Relaxed structures: R-3c AlF3(10-14) on F-43m SiGe(110)

2 cells of AlF3(10-14) on 3 of SiGe(110), with [20-2-1] along [1-1-2]; the film is strained by −0.1% and −2.2% in the plane and −0.1% along its normal. The learned potential PET-MAD placed the film on the substrate, for up to three pairs of terminations. DFT then relaxed up to 6 Å on each side of the interface, with the rest of the substrate held and the rest of the film rigid, and the same atoms of each slab alone.

The interface (32 Al, 96 F, 36 Ge, 6 H and 36 Si atoms), relaxed in r2SCAN+rVV10:
206
Lattice="3.9106 5.5305 0 -7.8213 5.5305 0 0 0 57.6" pbc="T T F"
H -1.949 3.64 6.625
H 1.962 3.64 6.625
H -1.949 9.171 6.625
H 0.014 0.519 6.655
H -3.897 6.05 6.655
H 0.014 6.05 6.655
Si 0.007 1.399 7.863
Ge -1.948 2.748 7.878
Si -3.903 6.929 7.863
Si 0.007 6.929 7.863
Ge -5.858 8.278 7.878
Ge -1.948 8.278 7.878
Si -5.86 4.153 9.797
Si -1.95 4.153 9.797
Si 1.961 4.153 9.797
Ge -7.814 5.533 9.798
Ge -3.903 5.533 9.798
Ge 0.007 5.533 9.798
Si 0.003 1.384 11.75
Ge -1.952 2.767 11.752
Si -3.908 6.914 11.75
Si 0.003 6.914 11.75
Ge -5.862 8.297 11.752
Ge -1.952 8.297 11.752
Ge 0 0 13.706
Si -5.866 4.148 13.706
Si -1.955 4.148 13.706
Si 1.955 4.148 13.706
Ge -3.911 5.53 13.706
Ge 0 5.531 13.706
Si 0 1.383 15.661
Ge -1.955 2.765 15.661
Ge 1.955 2.765 15.661
Si -3.911 6.913 15.661
Si 0 6.913 15.661
Ge -1.955 8.296 15.661
Ge 0 0 17.617
Si -5.866 4.148 17.617
Si -1.955 4.148 17.617
Si 1.955 4.148 17.617
Ge -3.911 5.53 17.617
Ge 0 5.531 17.617
Si 0 1.383 19.572
Ge -1.955 2.765 19.572
Ge 1.955 2.765 19.572
Si -3.911 6.913 19.572
Si 0 6.913 19.572
Ge -1.955 8.296 19.572
Ge 0 0 21.527
Si -5.866 4.148 21.527
Si -1.955 4.148 21.527
Si 1.955 4.148 21.527
Ge -3.911 5.53 21.527
Ge 0 5.531 21.527
Si 0 1.383 23.483
Ge -1.955 2.765 23.483
Ge 1.955 2.765 23.483
Si -3.911 6.913 23.483
Si 0 6.913 23.483
Ge -1.955 8.296 23.483
Si -1.961 4.141 25.448
Si 1.917 4.127 25.433
Si -5.889 4.22 25.384
Ge -0.02 5.527 25.407
Ge 3.856 5.547 25.487
Ge -3.904 5.572 25.496
Si -0.059 6.914 27.331
Ge -1.934 8.372 27.297
Ge -1.984 2.679 27.392
Ge 1.85 2.72 27.377
Si -3.906 7.032 27.453
Si -0.05 1.265 27.566
Si -1.893 4.471 28.905
Si 1.745 4.302 29.113
Si -5.855 4.386 29.102
Ge -3.867 5.71 29.481
Ge -0.098 5.871 29.455
Ge 3.791 5.448 29.652
F 1.523 3.236 30.519
F -1.507 8.786 30.464
F -2.115 1.767 30.669
F -0.916 3.941 31.254
Al 2.536 6.406 31.915
F 1.212 5.179 32.049
Al -3.377 6.044 31.995
F 0.131 1.796 32.147
Al 0.523 3.528 32.075
F -2.855 7.773 32.1
F -3.913 4.307 32.151
Al -1.474 8.866 32.214
F 2.011 3.005 33.015
F -6.275 4.606 32.965
F -1.959 5.652 33.001
F -2.296 1.891 33.117
F 3.172 5.41 33.424
F -4.43 6.471 33.389
F -0.819 8.015 33.562
F -0.322 3.774 33.675
F -6.652 6.62 34.538
Al -5.254 7.709 34.489
F -3.804 8.75 34.497
Al -3.329 10.479 34.509
F -2.784 3.878 34.564
Al -1.329 4.925 34.56
F 0.094 6.003 34.581
Al 0.67 7.681 34.577
F 1.673 3.354 35.539
F -5.771 4.456 35.489
F -2.254 6.147 35.513
F -1.822 1.722 35.556
F 3.565 5.25 36.014
F -4.603 6.888 35.968
F -0.319 8.022 36.048
F -0.742 4.157 36.082
Al -1.245 0.917 37.031
F 0.18 1.984 37.035
Al -5.156 3.682 37.031
Al 0.711 3.682 37.03
F -3.731 4.75 37.035
F 1.24 5.38 37.027
Al -3.2 6.447 37.03
F -2.67 8.146 37.027
F -2.175 2.104 38.018
F 2.142 3.206 38.021
F -6.085 4.869 38.018
F -1.768 5.971 38.021
F -0.237 3.992 38.531
F 3.269 5.656 38.532
F -4.147 6.757 38.531
F -0.641 8.421 38.532
Al -3.119 2.413 39.521
F -2.59 4.112 39.519
Al -7.03 5.178 39.521
Al -1.165 5.179 39.522
F 0.26 6.246 39.526
F -6.5 6.877 39.519
Al -5.075 7.944 39.522
F -3.65 9.011 39.526
F -1.688 1.937 40.512
F 1.816 3.6 40.51
F -5.599 4.702 40.512
F -2.094 6.366 40.51
F -0.561 4.387 41.024
F 3.755 5.489 41.022
F -4.471 7.153 41.024
F -0.156 8.254 41.022
Al -1.084 1.145 42.014
F 0.341 2.212 42.018
Al -4.995 3.91 42.014
Al 0.872 3.91 42.013
F -3.57 4.977 42.018
F 1.402 5.608 42.01
Al -3.039 6.675 42.013
F -2.509 8.373 42.01
F -2.014 2.332 43.002
F 2.303 3.433 43.004
F -5.924 5.097 43.002
F -1.607 6.199 43.004
F -0.48 0.354 43.515
F -4.391 3.119 43.515
F -0.076 4.22 43.514
F -3.986 6.985 43.514
Al -2.958 2.641 44.505
F -2.429 4.339 44.502
Al -6.869 5.406 44.505
Al -1.004 5.407 44.505
F 0.421 6.474 44.51
F -6.339 7.105 44.502
Al -4.914 8.172 44.505
F -3.489 9.239 44.51
F -1.508 2.166 45.485
F 1.975 3.845 45.487
F -5.419 4.931 45.485
F -1.936 6.61 45.487
F 0.026 0.176 46.039
F -3.885 2.941 46.039
F -0.43 4.626 46.039
F -4.34 7.392 46.039
Al -0.905 1.381 47.003
F 0.527 2.445 46.98
Al -4.816 4.146 47.003
Al 1.028 4.161 46.998
F -3.384 5.211 46.98
F 1.563 5.864 46.965
Al -2.883 6.926 46.998
F -2.348 8.629 46.965
F -1.757 2.615 47.982
F 2.485 3.772 47.96
F -5.667 5.38 47.982
F -1.426 6.537 47.96
F -0.337 0.629 48.567
F -4.248 3.395 48.567
F 0.15 4.448 48.575
F -3.761 7.214 48.575
F -2.232 4.625 49.305
F 0.653 6.731 49.295
F -6.142 7.391 49.305
F -3.258 9.496 49.295
Al -2.752 2.908 49.432
Al -6.663 5.673 49.432
Al -0.818 5.714 49.415
Al -4.728 8.479 49.415
F -1.186 6.258 50.918
F -5.096 9.023 50.918
F -2.248 2.777 50.998
F -6.159 5.542 50.998

The strained slab of R-3c AlF3(10-14) alone (32 Al and 96 F atoms), relaxed in r2SCAN+rVV10:
128
Lattice="3.9106 5.5305 0 -7.8213 5.5305 0 0 0 33.6" pbc="T T F"
F 2.559 5.509 6.724
F -4.65 6.453 6.733
F -0.907 3.749 6.838
F -1.232 8.123 6.839
F -0.401 1.75 8.221
Al 0.021 3.489 8.176
F -4.312 4.508 8.229
F 0.621 5.166 8.23
Al -3.845 6.237 8.152
Al 2.096 6.184 8.151
F -3.282 7.934 8.216
Al -1.784 8.913 8.177
F 1.552 2.986 9.004
F -2.34 5.747 9.016
F 1.133 7.438 9.016
F -2.768 10.189 9.004
F 2.701 5.377 9.604
F -4.804 6.538 9.608
F -0.891 3.755 9.66
F -1.231 8.142 9.662
F 0.733 1.145 10.59
F -3.184 3.913 10.602
Al -1.767 4.997 10.588
F -0.317 6.034 10.603
Al 0.233 7.731 10.588
Al -5.678 7.763 10.568
F -4.233 8.803 10.588
Al -3.675 10.496 10.568
F -2.236 1.737 11.541
F 1.226 3.429 11.54
F -6.147 4.502 11.538
F -2.682 6.202 11.543
F -1.154 4.219 12.111
F 3.198 5.296 12.086
F -5.053 6.98 12.087
F -0.705 8.052 12.11
F -0.222 2.04 13.072
Al 0.308 3.737 13.067
F -4.133 4.805 13.072
F 0.838 5.436 13.065
Al -3.602 6.502 13.067
Al 2.263 6.503 13.068
F -3.072 8.201 13.065
Al -1.648 9.268 13.068
F -2.577 2.159 14.056
F 1.74 3.261 14.058
F -6.488 4.924 14.056
F -2.171 6.026 14.058
F -0.639 4.047 14.568
F 2.867 5.711 14.57
F -4.55 6.812 14.568
F -1.044 8.477 14.57
F 0.919 1.402 15.556
F -2.992 4.167 15.556
Al -1.567 5.234 15.56
F -0.142 6.301 15.564
Al -5.478 8 15.56
Al 0.389 7.999 15.559
F -4.053 9.067 15.564
Al -3.522 10.764 15.559
F -2.09 1.992 16.55
F 1.414 3.656 16.547
F -6.001 4.757 16.55
F -2.496 6.421 16.547
F -0.963 4.443 17.061
F 3.352 5.544 17.06
F -4.874 7.208 17.061
F -0.558 8.309 17.06
F 0.999 5.663 18.048
F -2.911 8.429 18.048
Al -1.486 1.2 18.051
F -0.061 2.268 18.055
Al -5.397 3.966 18.051
Al 0.47 3.965 18.051
F -3.972 5.033 18.055
Al -3.441 6.73 18.051
F -2.416 2.387 19.039
F 1.901 3.489 19.042
F -6.327 5.152 19.039
F -2.01 6.254 19.042
F -0.478 4.275 19.552
F 3.028 5.939 19.553
F -4.388 7.04 19.552
F -0.882 8.704 19.553
F 1.08 1.629 20.54
Al -3.361 2.696 20.542
F -2.831 4.395 20.54
Al -7.271 5.461 20.542
Al -1.406 5.462 20.543
F 0.019 6.529 20.547
Al -5.317 8.227 20.543
F -3.891 9.294 20.547
F -1.91 2.221 21.523
F 1.573 3.9 21.525
F -5.821 4.986 21.523
F -2.338 6.666 21.525
F -0.832 4.682 22.076
F 3.534 5.762 22.076
F -4.742 7.447 22.076
F -0.376 8.527 22.076
Al -1.308 1.436 23.041
F 0.124 2.501 23.017
Al -5.218 4.201 23.041
Al 0.625 4.216 23.036
F -3.786 5.266 23.017
F 1.161 5.919 23.003
Al -3.285 6.981 23.036
F -2.75 8.684 23.003
F -2.159 2.67 24.019
F 2.082 3.827 23.998
F -6.069 5.435 24.019
F -1.828 6.592 23.998
F -0.739 0.685 24.604
F -4.65 3.45 24.604
F -0.252 4.504 24.613
F -4.163 7.269 24.613
F 1.277 1.915 25.343
F -2.634 4.681 25.343
F 0.251 6.786 25.333
F -3.66 9.551 25.333
Al -3.155 2.963 25.47
Al -7.065 5.729 25.47
Al -1.22 5.77 25.452
Al -5.13 8.535 25.452
F -2.65 2.832 27.036
F 2.323 3.548 26.956
F -6.561 5.597 27.036
F -1.588 6.313 26.956

The strained slab of R-3c AlF3(10-14) alone (32 Al and 96 F atoms), relaxed in r2SCAN+rVV10:
128
Lattice="3.9106 5.5305 0 -7.8213 5.5305 0 0 0 33.6" pbc="T T F"
F -2.418 2.322 6.777
F 2.119 3.257 6.781
F -6.202 4.929 6.894
F -1.987 6.093 6.905
Al -2.879 2.998 8.204
Al -6.756 5.722 8.23
Al -1.045 5.832 8.233
Al -4.906 8.575 8.205
F -1.465 4.093 8.27
F -5.373 6.846 8.286
F -0.441 7.509 8.289
F -4.341 10.271 8.271
F 0.081 1.465 9.061
F -3.842 4.249 9.072
F 0.486 5.33 9.062
F -3.403 8.083 9.071
F -2.275 2.191 9.658
F 1.954 3.345 9.659
F -6.204 4.951 9.714
F -1.952 6.093 9.721
Al -0.829 1.776 10.622
F -0.33 3.485 10.645
Al -4.739 4.543 10.643
Al 1.082 4.572 10.622
F 2.526 5.614 10.643
Al -2.829 7.338 10.644
F -4.245 6.256 10.657
F -1.378 8.376 10.658
F 0.607 1.311 11.595
F -3.296 4.081 11.597
F 0.164 5.771 11.593
F -3.744 8.545 11.597
F -1.777 2.104 12.14
F 1.708 3.786 12.139
F -5.677 4.862 12.165
F -2.214 6.559 12.165
Al -2.71 3.311 13.123
F -1.285 4.378 13.128
Al -6.62 6.077 13.123
Al -0.754 6.076 13.123
F -5.195 7.144 13.128
F -0.224 7.774 13.12
Al -4.664 8.841 13.123
F -4.135 10.54 13.12
F 0.272 1.733 14.111
F -3.639 4.498 14.111
F 0.678 5.6 14.114
F -3.233 8.365 14.114
F -2.106 2.52 14.625
F 2.21 3.621 14.624
F -6.016 5.285 14.625
F -1.701 6.386 14.624
Al -0.673 2.042 15.614
F -0.143 3.74 15.612
Al -4.584 4.807 15.614
Al 1.282 4.808 15.615
F 2.707 5.875 15.619
F -4.054 6.505 15.612
Al -2.629 7.573 15.615
F -1.204 8.64 15.619
F 0.758 1.566 16.605
F -3.152 4.331 16.605
F 0.352 5.994 16.603
F -3.559 8.76 16.603
F -1.621 2.352 17.115
F 1.885 4.016 17.117
F -5.531 5.117 17.115
F -2.025 6.781 17.117
Al -2.549 3.539 18.107
F -1.123 4.606 18.111
Al -6.459 6.304 18.107
Al -0.593 6.304 18.106
F -5.034 7.371 18.111
F -0.063 8.002 18.103
Al -4.503 9.069 18.106
F -3.973 10.767 18.103
F 0.433 1.961 19.095
F -3.478 4.726 19.095
F 0.839 5.827 19.097
F -3.072 8.593 19.097
F -1.945 2.748 19.608
F 2.371 3.849 19.607
F -5.855 5.513 19.608
F -1.54 6.614 19.607
Al -0.512 2.27 20.598
F 0.018 3.968 20.595
Al -4.423 5.035 20.598
Al 1.443 5.036 20.598
F 2.868 6.103 20.602
F -3.893 6.733 20.595
Al -2.468 7.801 20.598
F -1.043 8.868 20.602
F 0.947 1.798 21.57
F -2.964 4.564 21.57
F 0.511 6.251 21.574
F -3.399 9.016 21.574
F -1.431 2.571 22.125
F 2.031 4.268 22.127
F -5.342 5.336 22.125
F -1.88 7.033 22.127
F -3.801 2.745 23.066
Al -2.347 3.778 23.089
F -0.928 4.86 23.068
F -7.712 5.51 23.066
Al -6.258 6.543 23.089
Al -0.436 6.575 23.092
F -4.838 7.626 23.068
Al -4.347 9.341 23.092
F 0.697 2.25 24.038
F -3.214 5.015 24.038
F 1.013 6.174 24.054
F -2.898 8.94 24.054
F -1.764 3.031 24.655
F 2.571 4.114 24.655
F -5.675 5.796 24.655
F -1.34 6.879 24.655
F -0.83 0.851 25.43
F -4.741 3.616 25.43
F 0.193 4.273 25.427
F -3.717 7.038 25.427
Al -0.251 2.539 25.509
Al -4.162 5.304 25.509
Al 1.604 5.367 25.521
Al -2.307 8.132 25.521
F 0.535 2.332 26.945
F -3.376 5.097 26.945
F 1.173 5.996 26.981
F -2.738 8.762 26.981

The interface (32 Al, 96 F, 36 Ge, 6 H and 36 Si atoms), relaxed in r2SCAN+rVV10:
206
Lattice="3.9106 5.5305 0 -7.8213 5.5305 0 0 0 57.6" pbc="T T F"
H -1.949 3.64 6.538
H 1.962 3.64 6.538
H -1.949 9.171 6.538
H 0.014 0.519 6.568
H -3.897 6.05 6.568
H 0.014 6.05 6.568
Si 0.007 1.399 7.775
Ge -1.948 2.748 7.791
Si -3.903 6.929 7.775
Si 0.007 6.929 7.775
Ge -5.858 8.278 7.791
Ge -1.948 8.278 7.791
Si -5.86 4.153 9.71
Si -1.95 4.153 9.71
Si 1.961 4.153 9.71
Ge -7.814 5.533 9.711
Ge -3.903 5.533 9.711
Ge 0.007 5.533 9.711
Si 0.003 1.384 11.663
Ge -1.952 2.767 11.665
Si -3.908 6.914 11.663
Si 0.003 6.914 11.663
Ge -5.862 8.297 11.665
Ge -1.952 8.297 11.665
Ge 0 0 13.619
Si -5.866 4.148 13.619
Si -1.955 4.148 13.619
Si 1.955 4.148 13.619
Ge -3.911 5.53 13.619
Ge 0 5.531 13.619
Si 0 1.383 15.574
Ge -1.955 2.765 15.574
Ge 1.955 2.765 15.574
Si -3.911 6.913 15.574
Si 0 6.913 15.574
Ge -1.955 8.296 15.574
Ge 0 0 17.53
Si -5.866 4.148 17.53
Si -1.955 4.148 17.53
Si 1.955 4.148 17.53
Ge -3.911 5.53 17.53
Ge 0 5.531 17.53
Si 0 1.383 19.485
Ge -1.955 2.765 19.485
Ge 1.955 2.765 19.485
Si -3.911 6.913 19.485
Si 0 6.913 19.485
Ge -1.955 8.296 19.485
Ge 0 0 21.44
Si -5.866 4.148 21.44
Si -1.955 4.148 21.44
Si 1.955 4.148 21.44
Ge -3.911 5.53 21.44
Ge 0 5.531 21.44
Si 0 1.383 23.396
Ge -1.955 2.765 23.396
Ge 1.955 2.765 23.396
Si -3.911 6.913 23.396
Si 0 6.913 23.396
Ge -1.955 8.296 23.396
Si 1.899 4.177 25.316
Ge -3.919 5.505 25.305
Si -2.015 4.054 25.415
Ge -0.093 5.503 25.378
Ge 3.875 5.542 25.381
Si -1.972 9.679 25.369
Si -3.936 7.077 27.133
Ge 1.858 2.786 27.244
Ge -1.886 8.258 27.319
Si -0.071 1.377 27.366
Ge -2.133 2.631 27.401
Si -0.091 6.651 27.491
Ge -3.796 5.375 28.673
Si 1.842 4.303 29.05
Si -5.916 4.391 29.06
Ge -0.057 0.128 29.407
Si -2.254 3.829 29.519
Ge -0.276 5.366 29.624
F -2.851 7.1 30.333
F 2.074 3.059 30.421
F -1.596 9.401 30.679
F 1.899 6.804 31.22
Al -3.972 3.581 31.748
Al -2.257 6.539 31.836
Al -0.492 0.85 31.864
F 0.16 2.571 31.868
F -3.598 5.329 31.854
F -0.746 7.472 31.881
Al 1.578 3.584 32.048
F 3.001 4.6 32.056
F -6.744 5.899 32.767
F -2.704 3.175 32.916
F 0.675 4.818 32.863
F -3.199 7.64 32.857
F -5.137 3.98 33.215
F -1.61 5.621 33.268
F -5.597 8.22 33.389
F -1.179 1.142 33.535
Al -6.078 5.108 34.272
F -4.643 6.172 34.345
Al -2.151 2.349 34.408
F -0.734 3.446 34.412
Al -0.244 5.151 34.375
F 0.309 6.833 34.38
Al -4.115 7.866 34.391
F -3.594 9.564 34.357
F 1.211 4.66 35.349
F -6.993 6.291 35.343
F -3.08 3.55 35.373
F -2.683 7.408 35.352
F -5.448 4.312 35.799
F -1.586 1.58 35.93
F -1.188 5.447 35.855
F -5.078 8.205 35.863
Al -0.128 1.105 36.858
F 0.402 2.804 36.855
Al -4.039 3.87 36.858
Al 1.827 3.871 36.859
F 3.252 4.938 36.863
F -3.509 5.569 36.855
Al -2.084 6.636 36.859
F -0.659 7.703 36.863
F -2.607 3.394 37.849
F 0.897 5.058 37.846
F -6.518 6.159 37.849
F -3.014 7.823 37.846
F -1.075 1.415 38.359
F -4.986 4.181 38.359
F -1.48 5.845 38.36
F -5.391 8.61 38.36
Al -0.048 5.367 39.35
F 0.482 7.065 39.347
Al -3.958 8.132 39.35
F -3.428 9.831 39.347
Al -2.004 2.602 39.35
F -0.578 3.67 39.354
Al -5.914 5.368 39.35
F -4.489 6.435 39.354
F -2.933 3.789 40.338
F 1.384 4.891 40.341
F -6.844 6.554 40.338
F -2.527 7.656 40.341
F -1.4 1.811 40.852
F -5.31 4.576 40.852
F -0.995 5.677 40.85
F -4.905 8.442 40.85
Al 0.033 1.333 41.841
F 0.563 3.031 41.839
Al -3.878 4.098 41.841
Al 1.988 4.099 41.842
F 3.413 5.166 41.846
F -3.348 5.797 41.839
Al -1.923 6.864 41.842
F -0.498 7.931 41.846
F -2.446 3.622 42.832
F 1.058 5.286 42.83
F -6.357 6.387 42.832
F -2.852 8.051 42.83
F -0.914 1.643 43.342
F -4.825 4.408 43.342
F -1.319 6.073 43.344
F -5.23 8.838 43.344
Al -1.843 2.83 44.334
F -0.417 3.897 44.338
Al -5.753 5.596 44.334
Al 0.114 5.595 44.333
F -4.328 6.663 44.338
F 0.643 7.293 44.33
Al -3.797 8.36 44.333
F -3.267 10.058 44.33
F -2.783 4.045 45.282
F -6.694 6.81 45.282
F 1.557 5.158 45.354
F -2.354 7.923 45.354
F -1.249 2.08 45.866
F -5.16 4.845 45.866
F -0.818 5.903 45.856
F -4.729 8.669 45.856
Al 0.201 1.595 46.814
F 0.744 3.302 46.803
Al 2.189 4.342 46.844
Al -3.709 4.36 46.814
F 3.615 5.408 46.808
F -3.167 6.067 46.803
Al -1.722 7.107 46.844
F -0.296 8.173 46.808
F -2.229 3.938 47.729
F -6.14 6.703 47.729
F 1.341 5.547 47.853
F -2.57 8.312 47.853
F -0.684 1.888 48.372
F -4.594 4.653 48.372
F -1.128 6.342 48.395
F -5.039 9.107 48.395
Al -1.646 3.173 49.218
F -0.126 4.114 49.176
Al -5.556 5.938 49.218
F -4.036 6.88 49.176
F 0.924 7.534 49.198
F -2.987 10.299 49.198
Al 0.335 5.839 49.296
Al -3.576 8.604 49.296
F -2.215 4.004 50.536
F -6.125 6.769 50.536
F 0.699 5.748 50.888
F -3.212 8.513 50.888

The strained slab of R-3c AlF3(10-14) alone (32 Al and 96 F atoms), relaxed in r2SCAN+rVV10:
128
Lattice="3.9106 5.5305 0 -7.8213 5.5305 0 0 0 33.6" pbc="T T F"
F 1.549 2.506 6.69
F -2.234 5.11 6.808
F 1.984 6.248 6.849
F -1.777 8.957 6.752
Al 1.102 3.157 8.135
F -0.365 2.128 8.216
F 2.523 4.244 8.205
F -4.271 4.894 8.201
Al -2.776 5.879 8.16
Al 2.935 5.984 8.171
F -1.387 6.997 8.219
Al -0.937 8.731 8.151
F -3.338 2.711 9.01
F 0.135 4.402 9.005
F -7.265 5.481 8.999
F -3.755 7.147 8.997
F -2.221 5.109 9.646
F -6.114 7.876 9.587
F -1.883 9.027 9.614
F 2.028 6.246 9.659
Al -2.76 1.962 10.579
F -1.31 3.001 10.593
Al -6.673 4.728 10.56
Al -0.76 4.697 10.578
F -5.227 5.768 10.574
F -0.268 6.411 10.59
Al -4.672 7.462 10.556
F -4.175 9.172 10.575
F 0.232 0.396 11.533
F -3.678 3.166 11.534
F 0.681 4.235 11.534
F -3.237 7 11.532
F -1.702 5.019 12.096
F 1.764 6.714 12.101
F -5.622 7.791 12.073
F -2.137 9.475 12.078
Al -0.688 0.701 13.059
F -0.158 2.399 13.057
Al -4.598 3.466 13.059
Al 1.267 3.466 13.06
F 2.692 4.534 13.064
F -4.069 5.164 13.057
Al -2.644 6.232 13.06
F -1.219 7.299 13.064
F 0.337 4.653 14.048
F -3.573 7.418 14.048
F -3.167 2.99 14.05
F -7.078 5.755 14.05
F 1.871 2.675 14.562
F -2.04 5.44 14.562
F 2.276 6.541 14.56
F -1.635 9.306 14.56
F -0.077 6.661 15.548
F -3.988 9.426 15.548
Al -2.563 2.198 15.552
F -1.138 3.265 15.556
Al -6.474 4.963 15.552
Al -0.607 4.962 15.551
F -5.049 6.03 15.556
Al -4.518 7.728 15.551
F 0.418 0.619 16.54
F -3.493 3.384 16.54
F 0.824 4.486 16.542
F -3.086 7.251 16.542
F -1.959 1.406 17.053
F -5.87 4.171 17.053
F -1.555 5.272 17.052
F -5.465 8.038 17.052
Al -0.527 0.928 18.043
F 0.003 2.627 18.04
Al -4.437 3.694 18.043
Al 1.428 3.694 18.043
F 2.853 4.761 18.048
F -3.907 5.392 18.04
Al -2.483 6.46 18.043
F -1.058 7.527 18.048
F -3.006 3.217 19.034
F 0.499 4.881 19.031
F -6.916 5.983 19.034
F -3.412 7.646 19.031
F -1.474 1.238 19.544
F 2.032 2.903 19.545
F -5.385 4.004 19.544
F -1.879 5.668 19.545
Al -2.402 2.425 20.535
F -0.977 3.493 20.539
Al -6.313 5.191 20.535
Al -0.446 5.19 20.534
F -4.888 6.258 20.539
F 0.084 6.888 20.532
Al -4.357 7.955 20.534
F -3.827 9.654 20.532
F 0.568 0.875 21.483
F -3.342 3.64 21.483
F 0.997 4.753 21.555
F -2.914 7.518 21.555
F -1.809 1.675 22.068
F -5.72 4.441 22.068
F -1.378 5.499 22.058
F -5.288 8.264 22.058
Al -0.358 1.19 23.016
F 0.184 2.897 23.005
Al 1.629 3.937 23.045
Al -4.269 3.956 23.016
F 3.055 5.003 23.009
F -3.726 5.662 23.005
Al -2.281 6.702 23.045
F -0.856 7.768 23.009
F -2.789 3.533 23.931
F -6.7 6.298 23.931
F 0.781 5.143 24.054
F -3.129 7.908 24.054
F -1.244 1.483 24.574
F 2.223 3.172 24.596
F -5.154 4.248 24.574
F -1.688 5.937 24.596
Al -2.205 2.768 25.419
F -0.685 3.71 25.377
Al -6.116 5.534 25.419
F -4.596 6.475 25.377
F 0.364 7.129 25.4
F -3.546 9.894 25.4
Al -0.225 5.434 25.498
Al -4.135 8.199 25.498
F -2.775 3.599 26.738
F -6.685 6.364 26.738
F 0.139 5.343 27.09
F -3.772 8.108 27.09
